Relaxed surfaces of Ti4B7ZnCd3 (P-3m1)

Miller indices refer to the conventional cell with roughly a = 3.0 Å, c = 44.9 Å. A slab's termination, or an adsorbate's site, needn't be the most stable one. Unless it was free, the lattice is the bulk crystal's, which may come from another functional.

A (0001) slab (14 B, 6 Cd, 8 Ti and 2 Zn atoms), relaxed in r2SCAN:
30
Lattice="3.0192 0 0 -1.5096 2.6147 0 0 0 57.0928" pbc="T T F"
Cd 0 1.743 7.363
Cd 1.51 0.872 10.145
Cd 0 1.743 12.833
Zn 1.51 0.872 15.148
Ti 0 0 17.315
B 1.51 0.872 18.864
B 0 1.743 18.852
Ti 0 0 20.478
B 1.51 0.872 22.097
B 0 1.743 22.095
Ti 0 0 23.715
B 1.51 0.872 25.322
B 0 1.743 25.322
Ti 0 0 26.932
B 1.51 0.872 28.547
B 0 1.743 28.546
Ti 0 0 30.161
B 1.51 0.872 31.771
B 0 1.743 31.77
Ti 0 0 33.378
B 1.51 0.872 34.998
B 0 1.743 34.995
Ti 0 0 36.615
B 1.51 0.872 38.241
B 0 1.743 38.229
Ti 0 0 39.778
Zn 0 1.743 41.945
Cd 1.51 0.872 44.26
Cd 0 1.743 46.948
Cd 1.51 0.872 49.73

A (10-18) slab (70 B, 30 Cd, 40 Ti and 10 Zn atoms), relaxed in r2SCAN with the first 98 atoms held:
150
Lattice="3.0192 0 0 0 49.8595 0 0 0 31.3817" pbc="T T F"
B 1.51 42.178 11.568
B 0 2.934 11.674
Ti 1.51 1.097 11.785
B 0 49.13 11.901
Ti 0 8.004 12.097
B 1.51 6.232 12.238
B 0 41.813 12.36
Ti 1.51 39.987 12.476
B 0 38.15 12.588
B 1.51 48.766 12.693
Zn 0 30.382 12.838
Ti 0 46.938 12.808
B 1.51 45.106 12.922
B 0 5.878 13.035
Ti 1.51 4.036 13.143
Cd 0 18.51 13.112
Cd 1.51 24.744 13.112
Cd 1.51 12.444 13.189
B 0 2.2 13.255
Cd 0 27.543 13.446
B 1.51 37.787 13.38
Cd 0 15.243 13.522
Cd 1.51 21.478 13.523
Ti 0 35.951 13.491
B 1.51 34.109 13.6
B 0 44.741 13.713
Zn 1.51 9.605 13.797
Ti 1.51 42.909 13.827
B 0 41.081 13.942
B 1.51 1.837 14.047
Ti 0 0 14.159
B 1.51 48.033 14.275
B 0 33.755 14.397
Ti 1.51 6.907 14.47
Ti 1.51 31.983 14.538
B 0 5.135 14.611
B 1.51 40.716 14.734
Ti 0 38.89 14.85
B 1.51 37.054 14.961
B 0 47.669 15.066
Zn 1.51 29.285 15.211
Ti 1.51 45.841 15.182
B 0 44.009 15.295
B 1.51 4.781 15.408
Ti 0 2.939 15.517
Cd 1.51 17.413 15.485
Cd 0 23.647 15.486
B 1.51 1.103 15.628
Cd 0 11.347 15.562
Cd 1.51 26.447 15.82
B 0 36.69 15.753
Cd 1.51 14.146 15.896
Cd 0 20.381 15.897
Ti 1.51 34.854 15.865
B 0 33.012 15.974
B 1.51 43.644 16.087
Zn 0 8.509 16.171
Ti 0 41.812 16.2
B 1.51 39.984 16.315
B 0 0.74 16.421
Ti 1.51 48.763 16.532
B 0 46.937 16.648
Ti 0 5.81 16.844
B 1.51 32.658 16.77
Ti 0 30.886 16.911
B 1.51 4.038 16.985
B 0 39.619 17.107
Ti 1.51 37.793 17.223
B 0 35.957 17.334
B 1.51 46.572 17.44
Zn 0 28.188 17.585
Ti 0 44.744 17.555
B 1.51 42.912 17.669
B 0 3.684 17.782
Ti 1.51 1.842 17.89
Cd 1.51 10.25 17.935
Cd 0 16.316 17.859
Cd 1.51 22.55 17.859
B 0 0.006 18.002
B 1.51 35.593 18.127
Cd 0 25.35 18.193
Ti 0 33.757 18.238
Cd 0 13.049 18.269
Cd 1.51 19.284 18.27
B 1.51 31.915 18.347
Zn 1.51 7.412 18.544
B 0 42.547 18.46
Ti 1.51 40.715 18.574
B 0 38.887 18.689
B 1.51 49.502 18.794
Ti 0 47.666 18.906
B 1.51 45.84 19.022
B 0 31.561 19.144
Ti 1.51 29.789 19.285
B 1.51 38.522 19.48
Ti 0 36.696 19.596
B 1.51 34.86 19.708
B 0 45.475 19.813
B 1.51 8.616 7.62
Ti 0 10.209 7.662
B 0 8.072 8.235
Ti 1.51 6.225 8.444
B 0 4.524 8.564
B 1.51 4.029 9.183
Ti 0 2.184 9.449
Zn 1.51 11.862 9.396
B 1.51 0.49 9.581
Ti 1.51 9.124 9.842
B 0 7.32 9.857
B 0 49.854 10.209
Cd 0 14.005 10.356
Ti 1.51 48.014 10.473
Cd 0 25.98 10.634
B 0 46.317 10.602
B 1.51 6.955 10.658
Ti 0 5.133 10.803
Cd 1.51 20.012 10.767
B 1.51 3.293 10.853
Cd 1.51 28.683 11.028
Cd 0 22.762 11.097
Cd 1.51 16.559 11.154
B 1.51 45.816 11.228
Zn 0 10.759 11.492
Ti 0 43.953 11.488
Zn 1.51 27.034 19.89
Ti 1.51 43.7 19.894
Cd 0 21.235 20.228
B 0 41.837 20.154
Cd 1.51 15.031 20.285
Cd 0 9.11 20.354
B 0 34.5 20.529
Cd 0 17.781 20.615
Ti 1.51 32.66 20.579
Cd 1.51 11.814 20.748
B 0 30.838 20.724
B 1.51 41.336 20.78
Ti 0 39.639 20.908
Cd 1.51 23.788 21.025
B 1.51 37.799 21.173
Ti 0 28.67 21.54
B 1.51 30.473 21.525
B 0 37.303 21.801
Ti 1.51 35.61 21.932
Zn 0 25.932 21.986
B 0 33.764 22.198
B 1.51 33.269 22.818
Ti 0 31.569 22.938
B 1.51 29.721 23.147
Ti 1.51 27.584 23.719
B 0 29.177 23.762

A (01-18) slab (70 B, 30 Cd, 40 Ti and 10 Zn atoms), relaxed in r2SCAN with the first 58 atoms held:
150
Lattice="3.0192 0 0 0 49.8595 0 0 0 27.2506" pbc="T T F"
B 1.51 4.05 11.307
Zn 1.51 8.143 11.335
Ti 0 30.886 11.386
Ti 0 5.81 11.453
Zn 1.51 28.553 11.504
B 1.51 32.646 11.532
Cd 0 13.781 11.61
Cd 1.51 20.015 11.609
B 0 46.938 11.648
Cd 0 26.081 11.686
Ti 1.51 48.763 11.765
B 0 0.737 11.878
B 1.51 39.985 11.981
Ti 0 41.812 12.097
B 1.51 43.643 12.211
B 0 33.024 12.318
Ti 1.51 34.854 12.432
B 0 36.688 12.545
B 1.51 1.105 12.668
Ti 0 2.939 12.78
B 1.51 4.769 12.894
B 0 44.01 13.002
Ti 1.51 45.841 13.116
B 0 47.668 13.231
B 1.51 37.056 13.335
Ti 0 38.89 13.448
Cd 1.51 11.712 13.526
Cd 0 17.778 13.603
Cd 1.51 24.013 13.602
B 1.51 40.715 13.564
B 0 5.147 13.68
Zn 0 9.24 13.709
Ti 1.51 6.907 13.827
Ti 1.51 31.983 13.759
Zn 0 29.65 13.877
B 0 33.743 13.906
Cd 1.51 14.878 13.984
Cd 0 21.112 13.983
B 1.51 48.034 14.022
Ti 0 0 14.138
Cd 1.51 27.178 14.06
B 1.51 1.834 14.251
B 0 41.082 14.355
Ti 1.51 42.909 14.47
B 0 44.74 14.584
B 1.51 34.121 14.691
Ti 0 35.951 14.806
B 1.51 37.785 14.918
B 0 2.202 15.041
Ti 1.51 4.036 15.154
B 0 5.866 15.268
B 1.51 45.107 15.375
Ti 0 46.938 15.489
B 1.51 48.765 15.605
B 0 38.153 15.708
Ti 1.51 39.987 15.821
Cd 0 12.809 15.9
B 0 41.812 15.937
Ti 0 39.73 7.453
B 1.51 41.37 7.521
Ti 1.51 32.771 7.796
B 0 34.431 7.855
B 0 41.849 8.152
B 1.51 2.814 8.373
Ti 1.51 43.671 8.407
Cd 1.51 9.561 8.508
B 1.51 34.9 8.487
B 0 45.354 8.544
Cd 0 15.217 8.734
Cd 1.51 21.228 8.721
Ti 0 36.69 8.747
B 0 3.019 8.838
B 1.51 38.517 8.772
Zn 0 7.254 9.055
Cd 1.51 12.556 9.065
Cd 1.51 25.167 9.113
Ti 1.51 29.852 9.071
B 0 31.574 9.128
Ti 1.51 4.882 9.165
Zn 0 27.602 9.208
B 1.51 45.853 9.161
Cd 0 18.548 9.273
Ti 0 47.686 9.427
B 0 38.891 9.582
B 1.51 49.381 9.556
Ti 1.51 40.702 9.749
B 0 42.559 9.811
B 1.51 31.954 9.93
Ti 0 33.76 10.086
B 1.51 35.597 10.157
B 0 49.838 10.223
Ti 1.51 1.818 10.386
B 0 3.683 10.498
B 1.51 42.922 10.613
Ti 0 44.741 10.771
B 1.51 46.574 10.831
Cd 0 22.949 10.896
B 0 35.966 10.948
Cd 0 10.607 11.063
Ti 1.51 37.794 11.052
Cd 1.51 16.556 11.159
B 0 39.609 11.199
Cd 1.51 19.121 15.815
B 1.51 6.239 16.047
Cd 0 25.187 16.008
Zn 1.51 10.328 16.103
Ti 0 33.049 16.124
Zn 1.51 30.658 16.19
Ti 0 7.996 16.275
B 1.51 34.829 16.277
Cd 1.51 22.448 16.41
B 0 49.123 16.42
Ti 1.51 1.094 16.48
B 0 2.911 16.637
Cd 0 28.249 16.561
Cd 0 15.89 16.712
B 1.51 42.174 16.762
Ti 0 44.043 16.845
B 1.51 45.868 17.026
B 0 35.183 17.086
Ti 1.51 37.044 17.19
B 1.51 3.266 17.441
B 0 38.863 17.36
Ti 0 5.114 17.502
B 1.51 6.906 17.679
B 0 46.312 17.699
Ti 1.51 48.011 17.825
B 1.51 39.301 18.026
B 0 49.842 18.087
Ti 0 40.967 18.153
Cd 0 20.459 18.313
Zn 0 11.232 18.354
Ti 1.51 33.981 18.411
B 1.51 42.891 18.431
B 0 7.276 18.492
Cd 1.51 13.638 18.497
Zn 0 31.603 18.5
Ti 1.51 9.002 18.554
Cd 1.51 17.807 18.582
Cd 1.51 26.331 18.605
B 1.51 0.478 18.706
B 0 35.846 18.746
Ti 0 2.153 18.846
Cd 0 23.676 18.904
B 0 43.139 18.884
B 1.51 3.971 19.105
Cd 1.51 29.321 19.109
B 1.51 36.052 19.209
B 0 4.444 19.736
Ti 1.51 6.086 19.815

A (01-17) slab (70 B, 30 Cd, 40 Ti and 10 Zn atoms), relaxed in r2SCAN with the first 50 atoms held:
150
Lattice="3.0192 0 0 -1.5096 48.8203 0 0 0 26.6523" pbc="T T F"
B 1.51 6.703 11.798
B 1.51 34.614 11.793
B 0 41.583 11.795
B 1.51 48.544 11.801
Ti 1.51 1.541 12.006
Ti 0 8.455 12.03
Zn 1.51 10.79 12.026
Cd 0 13.269 11.964
Ti 0 36.436 11.996
Ti 1.51 43.402 12
B 0 3.367 12.208
B 1.51 38.262 12.198
B 0 45.226 12.202
Cd 1.51 19.324 12.336
Cd 0 16.408 12.575
Cd 0 25.551 12.638
Cd 1.51 22.635 12.877
B 1.51 3.696 13.015
B 0 38.592 13.005
B 1.51 45.553 13.01
Ti 0 5.522 13.216
Cd 0 28.69 13.249
Zn 1.51 31.168 13.186
Ti 0 33.504 13.182
Ti 1.51 40.418 13.207
Ti 0 47.376 13.213
B 0 0.376 13.417
B 1.51 7.345 13.419
B 1.51 35.255 13.414
B 0 42.235 13.412
B 1.51 0.703 14.225
B 0 7.684 14.222
B 0 35.594 14.217
B 1.51 42.563 14.219
Ti 0 2.521 14.43
Cd 1.51 14.249 14.388
Ti 1.51 37.417 14.42
Ti 0 44.383 14.424
Ti 1.51 9.435 14.454
Zn 0 11.77 14.45
B 1.51 4.347 14.632
B 0 39.243 14.622
B 1.51 46.206 14.626
Cd 0 20.304 14.76
Cd 1.51 17.388 14.999
Cd 1.51 26.531 15.062
Cd 0 23.615 15.301
B 0 4.676 15.438
B 1.51 39.572 15.429
B 0 46.533 15.434
Cd 1.509 17.135 7.386
B 0 1.581 7.58
B 1.51 36.429 7.574
B 0 43.392 7.581
Cd 0 14.527 7.719
Cd 0 22.935 7.821
B 1.51 1.795 8.045
B 0 36.653 8.034
B 1.51 43.624 8.041
Cd 1.51 20.276 8.067
Cd 0 26.947 8.233
Ti 0 31.645 8.316
Ti 0 3.698 8.425
Ti 1.51 38.562 8.413
Ti 0 45.529 8.416
Zn 1.51 29.363 8.496
B 1.51 5.377 8.641
B 1.51 33.187 8.63
B 0 40.215 8.627
B 1.51 47.181 8.634
Cd 1.509 12.119 8.808
B 0 5.81 9.272
B 0 33.612 9.337
B 1.51 40.609 9.317
B 0 47.581 9.316
Ti 0 0.56 9.581
Ti 1.51 35.429 9.576
Ti 0 42.405 9.582
B 1.51 2.422 9.743
Ti 1.51 7.516 9.674
Zn -0.001 9.963 9.732
B 0 37.295 9.735
B 1.51 44.266 9.74
Cd 0 18.187 9.888
Cd 1.51 24.602 9.913
Cd 1.509 15.343 10.238
B 0 2.741 10.573
Cd 0 21.499 10.583
B 1.51 37.614 10.564
B 0 44.584 10.569
Zn 0 30.157 10.722
Ti 1.51 4.56 10.824
Ti 1.51 32.5 10.778
Ti 0 39.432 10.818
Ti 1.51 46.396 10.824
Cd 1.51 27.636 10.865
B 0 6.377 10.988
B 0 34.252 10.989
B 1.51 41.247 10.986
B 0 48.214 10.988
Zn 0.005 32.084 15.562
Ti 1.51 34.484 15.628
Ti 1.51 6.498 15.663
Ti 0 41.393 15.657
Ti 1.51 48.352 15.664
Cd 1.511 29.625 15.776
B 0 36.244 15.842
B 1.51 1.35 15.858
B 0 8.319 15.861
B 1.51 43.208 15.854
B 0 1.684 16.665
B 1.509 8.672 16.661
Cd 0 15.256 16.721
B 1.51 36.578 16.653
B 0 43.543 16.661
Ti 1.51 3.512 16.834
Ti 0 38.413 16.818
Ti 1.51 45.374 16.83
Ti 0 10.417 16.888
Zn 1.51 12.742 16.91
B 0 5.321 17.084
B 1.51 40.216 17.074
B 0 47.179 17.081
Cd 1.509 21.276 17.221
Cd 0 18.499 17.726
Cd 1.51 24.867 17.721
Cd 0 27.584 17.679
B 1.51 5.651 17.907
B 0 40.553 17.898
B 1.51 47.515 17.905
Ti 1.509 0.526 18.021
Ti 0 7.482 18.021
Zn 1.508 33.029 17.967
Ti 0 35.467 17.983
Ti 1.509 42.383 18.016
Cd -0.001 30.67 18.303
B 0 2.296 18.365
B 1.509 9.249 18.359
B 1.51 37.182 18.364
B 0 44.153 18.361
B 1.51 2.737 19.024
B 0 9.712 19.029
B 0 37.625 19.006
B 1.51 44.593 19.02
Zn -0.001 13.614 19.147
Ti 0 4.383 19.168
Cd 1.509 16.126 19.23
Ti 1.509 39.279 19.155
Ti 0 46.24 19.163
Ti 1.509 11.28 19.316

A (01-16) slab (70 B, 30 Cd, 40 Ti and 10 Zn atoms), relaxed in r2SCAN with the first 60 atoms held:
150
Lattice="3.0192 0 0 0 47.9014 0 0 0 27.8119" pbc="T T F"
B 1.51 11.149 11.526
Ti 0 40.275 11.577
B 0 45.425 11.636
Cd 0 29.371 11.667
Cd 1.51 26.447 11.758
B 1.51 42.089 11.87
Ti 1.51 47.232 11.932
B 1.51 4.475 11.994
B 0 1.141 12.227
Ti 0 6.28 12.291
B 0 11.447 12.345
Cd 0 32.475 12.435
Zn 1.51 34.954 12.499
B 1.51 8.094 12.585
Ti 0 37.287 12.613
Ti 1.51 13.184 12.665
B 0 42.377 12.693
Zn 0 15.517 12.779
Cd 1.51 17.995 12.842
B 1.51 39.024 12.933
Ti 1.51 44.19 12.987
B 1.51 1.428 13.05
Ti 0 3.238 13.345
B 0 45.995 13.284
B 0 8.382 13.407
Cd 0 24.024 13.52
B 1.51 5.045 13.641
Cd 1.51 21.1 13.611
Ti 1.51 10.195 13.701
B 0 39.321 13.752
B 0 12.005 13.996
Ti 1.51 41.131 14.047
Cd 1.51 30.227 14.137
B 1.51 46.282 14.107
Cd 0 27.303 14.228
B 0 42.945 14.341
Ti 0 0.187 14.403
B 0 5.332 14.465
B 1.51 1.998 14.698
Ti 1.51 7.136 14.761
B 1.51 12.303 14.815
Cd 1.51 33.332 14.906
Zn 0 35.81 14.969
B 0 8.95 15.055
Ti 0 14.04 15.136
Ti 1.51 38.143 15.083
Zn 1.51 16.373 15.25
B 1.51 43.233 15.164
Cd 0 18.851 15.313
B 0 39.88 15.403
B 0 2.284 15.521
Ti 0 45.047 15.457
Ti 1.51 4.095 15.816
B 1.51 46.851 15.754
B 1.51 9.238 15.878
Cd 1.51 24.88 15.991
B 0 5.901 16.112
Cd 0 21.956 16.082
Ti 0 11.052 16.172
B 1.51 40.178 16.223
Cd 0 31.015 7.389
Ti 0 4.679 7.461
Ti 0 35.721 7.637
B 1.51 6.311 7.693
Zn 1.51 33.407 7.691
B 1.51 37.229 8.048
B 0 6.726 8.363
Ti 0 1.604 8.518
B 0 44.401 8.578
B 1.51 3.347 8.671
Cd 1.51 19.365 8.721
Cd 1.51 28.667 8.676
B 0 37.662 8.735
Ti 1.51 8.508 8.814
Cd 0 21.929 8.778
B 0 10.205 9.112
Ti 1.51 39.461 9.142
B 1.51 44.59 9.073
Cd 0 26.1 9.164
B 0 41.136 9.433
B 0 3.646 9.509
Ti 0 46.425 9.519
B 1.51 0.315 9.717
Cd 0 16.953 9.692
Ti 1.51 5.429 9.85
B 1.51 10.623 9.771
Cd 1.51 31.578 10.049
Zn 0 34.104 9.964
B 0 7.266 10.091
Ti 1.51 36.428 10.145
Ti 0 12.314 10.243
B 1.51 41.504 10.151
Zn 1.51 14.744 10.42
B 0 38.184 10.437
Ti 0 43.3 10.504
B 0 0.586 10.557
Cd 1.51 23.608 10.719
B 1.51 45.137 10.794
Ti 1.51 2.393 10.868
B 1.51 7.542 10.926
B 0 4.195 11.182
Ti 0 9.339 11.263
Cd 0 20.1 11.284
B 1.51 38.477 11.267
B 1.51 12.85 16.482
Cd 0 31.226 16.466
Ti 0 41.983 16.484
B 0 47.126 16.569
B 1.51 43.777 16.82
Ti 1.51 1.009 16.884
B 1.51 6.206 16.954
Cd 1.51 27.721 17.027
B 0 2.822 17.19
Ti 0 8.039 17.222
B 0 13.143 17.311
Zn 1.51 36.574 17.322
Ti 0 39.006 17.501
B 1.51 9.822 17.599
Ti 1.51 14.899 17.603
Cd 1.51 19.75 17.699
B 0 44.05 17.654
Zn 0 17.223 17.785
Ti 1.51 45.878 17.896
B 1.51 3.099 18.023
B 1.51 40.695 17.976
Cd 0 34.372 18.065
B 0 47.655 18.244
Ti 0 4.905 18.281
B 0 10.197 18.313
Ti 1.51 11.865 18.605
Cd 0 25.229 18.583
B 0 41.111 18.634
B 1.51 6.806 18.657
Ti 1.51 42.805 18.931
B 0 13.667 19.012
Cd 0 29.395 18.972
Cd 1.51 31.958 19.03
B 1.51 0.029 19.082
Cd 1.51 22.662 19.074
B 0 6.949 19.179
Ti 0 1.805 19.294
B 0 44.581 19.379
B 1.51 14.098 19.7
B 1.51 3.624 19.75
Ti 0 15.606 20.111
Zn 1.51 17.921 20.058
B 1.51 44.991 20.053
B 0 3.841 20.236
Ti 0 46.616 20.285
Cd 0 20.313 20.359

A (01-17) slab (70 B, 30 Cd, 40 Ti and 10 Zn atoms), relaxed in r2SCAN with the first 60 atoms held:
150
Lattice="3.0192 0 0 -1.5096 48.8203 0 0 0 28.0204" pbc="T T F"
B 1.51 4.624 11.993
B 0 11.605 11.99
B 0 39.515 11.985
B 1.51 46.484 11.987
Ti 0 6.442 12.198
Ti 1.51 13.356 12.222
Zn 0 15.691 12.218
Cd 1.51 18.17 12.156
Ti 1.51 41.338 12.188
Ti 0 48.304 12.192
B 0 1.307 12.394
B 1.51 8.268 12.4
B 0 43.164 12.39
Cd 0 24.225 12.528
Cd 1.51 21.309 12.767
Cd 1.51 30.452 12.83
Cd 0 27.536 13.069
B 1.51 1.634 13.202
B 0 8.597 13.207
B 1.51 43.493 13.197
Ti 0 3.457 13.405
Ti 1.51 10.424 13.408
Cd 1.51 33.591 13.441
Zn 0 36.07 13.378
Ti 1.51 38.405 13.374
Ti 0 45.319 13.399
B 1.51 5.277 13.609
B 0 12.246 13.611
B 0 40.156 13.606
B 1.51 47.137 13.604
B 0 5.605 14.417
B 1.51 12.585 14.414
B 1.51 40.495 14.409
B 0 47.464 14.411
Ti 0 0.464 14.616
Ti 1.51 7.422 14.622
Ti 0 14.336 14.646
Zn 1.51 16.672 14.642
Cd 0 19.15 14.58
Ti 0 42.318 14.612
B 1.51 2.287 14.818
B 0 9.248 14.824
B 1.51 44.144 14.814
Cd 1.51 25.205 14.952
Cd 0 22.289 15.191
Cd 0 31.432 15.254
Cd 1.51 28.516 15.493
B 0 2.614 15.626
B 1.51 9.578 15.63
B 0 44.473 15.621
Ti 1.51 4.438 15.829
Ti 0 11.404 15.832
Zn 1.51 37.05 15.802
Ti 0 39.385 15.798
Ti 1.51 46.299 15.822
Cd 0 34.571 15.865
B 0 6.257 16.033
B 1.51 13.226 16.035
B 1.51 41.137 16.03
B 0 48.117 16.028
Ti 0 4.595 7.455
B 1.51 6.236 7.604
B 0 6.684 8.252
Ti 1.51 36.551 8.514
Ti 1.51 8.486 8.61
Cd 1.51 31.697 8.605
Ti 0 1.58 8.667
B 1.51 3.327 8.731
Zn 0.001 34.211 8.676
B 0 10.195 8.822
B 0 38.091 8.824
B 1.51 45.305 8.985
B 1.51 10.645 9.455
B 1.51 38.568 9.486
B 0 45.519 9.469
B 0 3.669 9.553
Cd -0.001 17.178 9.564
Ti 1.51 5.466 9.803
Ti 0 12.357 9.838
Ti 0 40.389 9.804
Ti 1.51 47.374 9.822
B 1.51 0.353 9.929
Zn 1.509 14.797 9.857
B 0 7.312 9.95
B 1.51 42.082 10.004
Cd 1.51 22.955 10.107
Cd 0 29.322 10.109
Cd 0 20.215 10.188
Cd 1.509 26.539 10.609
B 0 42.487 10.701
B 0 0.667 10.755
B 1.51 7.632 10.77
Zn 1.51 35.089 10.916
Ti 1.51 2.487 10.973
Ti 0 9.442 11.015
Ti 0 37.418 10.963
Ti 1.51 44.302 10.963
Cd 0 32.574 11.11
B 0 4.302 11.196
B 1.51 11.259 11.175
B 1.51 39.184 11.162
B 0 46.153 11.16
B 0 41.477 16.845
B 1.51 48.432 16.828
B 1.51 6.604 16.859
B 0 13.551 16.859
Ti 0 8.447 17.032
Cd 1.51 20.16 16.964
Ti 1.51 43.29 17.005
Ti 1.51 1.41 17.052
Ti 1.51 15.317 17.075
Zn 0 17.643 17.116
Cd 0 26.372 17.223
B 0 45.1 17.249
B 0 3.237 17.266
B 1.51 10.248 17.318
Cd 1.51 32.501 17.59
Cd 1.51 23.165 17.932
Cd 0 29.663 17.949
B 0 10.658 18.013
B 1.51 3.555 18.084
Zn 0.001 37.903 18.105
B 1.51 45.414 18.068
Ti 0 5.372 18.25
Ti 1.51 12.34 18.215
Ti 1.51 40.364 18.171
Ti 0 47.253 18.216
B 0 0.224 18.474
B 1.509 7.29 18.529
B 0 14.151 18.533
B 0 42.078 18.565
B 0 7.46 19.043
Cd 1.51 35.739 19.013
B 1.51 14.61 19.205
B 1.51 42.527 19.199
B 1.51 0.542 19.297
Zn 1.509 18.407 19.323
Ti 0 2.326 19.419
Ti 0 44.236 19.407
Ti 0 16.134 19.552
Cd 0 20.81 19.607
B 1.51 4.167 19.782
Cd 1.51 27.566 19.758
B 1.51 46.033 19.764
Cd 0 24.908 19.934
Cd 0 33.333 20.105
B 0 4.408 20.257
Cd 1.51 30.725 20.448
B 0 46.477 20.416
Ti 1.509 48.11 20.566

A (10-15) slab (70 B, 30 Cd, 40 Ti and 10 Zn atoms), relaxed in r2SCAN with the first 58 atoms held:
150
Lattice="3.0192 0 0 1.5096 47.1099 0 0 0 27.3757" pbc="T T F"
Cd 3.019 25.958 11.418
B 3.019 32.242 11.419
Cd 1.51 23.141 11.511
B 1.51 35.588 11.478
B 1.51 42.273 11.595
B 3.019 45.613 11.652
B 1.51 5.205 11.774
Ti 1.51 30.512 11.826
Zn 3.019 9.005 11.964
Ti 3.019 40.479 11.984
Ti 3.019 3.401 12.16
B 3.019 35.349 12.316
Cd 1.51 19.974 12.411
B 1.51 38.69 12.374
B 1.51 1.603 12.548
Cd 3.019 16.978 12.453
B 1.51 45.372 12.49
Ti 1.51 33.551 12.704
Zn 1.51 27.946 12.9
Ti 3.019 43.582 12.88
Ti 3.019 6.44 13.038
B 3.019 31.746 13.09
B 3.019 38.449 13.212
B 1.51 41.789 13.269
B 3.019 1.363 13.386
B 1.51 4.709 13.445
Cd 1.51 10.993 13.446
Cd 3.019 13.811 13.352
Ti 1.51 36.661 13.602
Ti 3.019 46.675 13.773
Cd 1.51 25.233 13.93
B 1.51 31.517 13.931
Cd 3.019 22.415 14.023
B 3.019 34.863 13.99
B 3.019 41.547 14.107
B 1.51 44.887 14.164
B 3.019 4.48 14.286
Ti 3.019 29.786 14.338
Zn 1.51 8.28 14.476
Ti 1.51 39.754 14.496
Ti 1.51 2.675 14.672
B 1.51 34.623 14.828
Cd 3.019 19.248 14.923
B 3.019 37.964 14.886
Cd 1.51 16.252 14.965
B 3.019 44.646 15.002
B 3.019 0.877 15.06
Ti 3.019 32.825 15.216
Zn 3.019 27.221 15.412
Ti 1.51 42.856 15.392
Ti 1.51 5.714 15.55
B 1.51 31.021 15.602
B 1.51 37.723 15.724
B 3.019 41.063 15.781
B 1.51 0.638 15.898
Cd 1.51 13.085 15.864
B 3.019 3.984 15.957
Cd 3.019 10.268 15.958
Cd 1.514 10.912 7.504
B 1.51 40.033 7.586
B 1.51 2.969 7.758
Ti 1.51 34.944 7.796
Cd 3.026 13.673 7.95
Ti 3.019 44.953 7.974
B 3.019 33.338 8.124
B 3.019 39.878 8.085
B 3.019 2.824 8.259
Ti 3.02 8.13 8.27
B 1.51 43.342 8.288
B 1.51 6.512 8.512
Zn 1.509 29.192 8.549
Cd 1.516 16.39 8.561
Ti 1.509 38.054 8.635
Ti 1.51 0.99 8.81
Cd 1.511 26.437 8.761
B 1.51 32.96 8.81
Cd 3.021 23.839 8.853
B 3.019 36.294 8.94
B 3.019 43.008 9.025
B 1.51 46.322 9.107
B 3.019 6.085 9.224
Cd 1.512 21.235 9.157
Ti 3.019 31.288 9.305
Ti 1.51 41.237 9.463
Ti 1.51 4.206 9.614
Cd 3.023 18.737 9.763
B 1.51 36.052 9.789
B 3.019 39.417 9.832
B 3.019 2.356 10.003
Zn 1.51 9.784 9.986
B 3.019 46.087 9.959
Ti 3.019 34.294 10.23
Ti 1.51 44.32 10.401
Zn 3.019 28.568 10.599
B 1.51 32.477 10.569
Ti 1.51 7.199 10.657
Cd 3.018 12.009 10.676
B 1.51 39.17 10.678
B 3.019 42.523 10.752
B 1.51 2.106 10.85
B 3.019 5.471 10.921
Cd 1.508 14.633 10.91
Ti 3.019 37.374 11.083
Ti 3.019 0.288 11.25
Ti 3.019 35.938 16.125
Ti 1.51 45.962 16.293
Cd 1.511 21.593 16.465
B 3.019 30.755 16.455
B 1.51 34.12 16.525
B 1.51 40.813 16.624
Cd 3.02 24.217 16.7
Ti 1.51 29.027 16.719
B 3.019 44.166 16.697
B 1.51 3.749 16.807
Zn 3.019 7.658 16.776
Ti 3.019 39.016 16.975
Ti 3.019 1.932 17.146
Zn 1.51 26.442 17.39
B 3.019 33.87 17.373
B 1.51 37.249 17.416
B 1.51 43.919 17.543
B 1.51 0.174 17.587
Cd 3.015 17.489 17.613
Ti 1.51 32.02 17.762
Ti 3.019 42.099 17.913
Ti 3.019 4.938 18.071
Cd 1.507 14.991 18.219
B 3.019 30.141 18.152
B 3.019 37.014 18.268
B 1.51 40.328 18.351
B 1.51 47.041 18.435
Cd 3.018 12.387 18.523
B 1.51 3.266 18.565
Cd 1.508 9.789 18.614
Ti 1.509 35.236 18.566
Ti 3.019 45.282 18.741
Zn 1.51 7.034 18.826
Cd 1.503 19.836 18.815
B 1.509 29.714 18.864
Ti 3.019 28.096 19.106
B 3.019 33.402 19.116
B 3.019 39.994 19.087
B 3.019 2.888 19.252
B 1.51 43.458 19.291
Cd 3.012 22.553 19.426
Ti 1.51 38.383 19.401
Ti 1.51 1.282 19.579
B 1.51 33.257 19.617
B 3.019 43.303 19.79
Cd 1.505 25.314 19.872
